Relaxed crystal structures

Mg2GeO4 (Fd-3m), relaxed in r2SCANh:
{"group": "Fd-3m", "origin": 2, "cell": {"a": 8.224}, "sites": [["Mg", "16c", 0, 0, 0], ["Ge", "8b", 0.375, 0.375, 0.375], ["O", "32e", 0.2504, 0.2504, 0.2504]]}
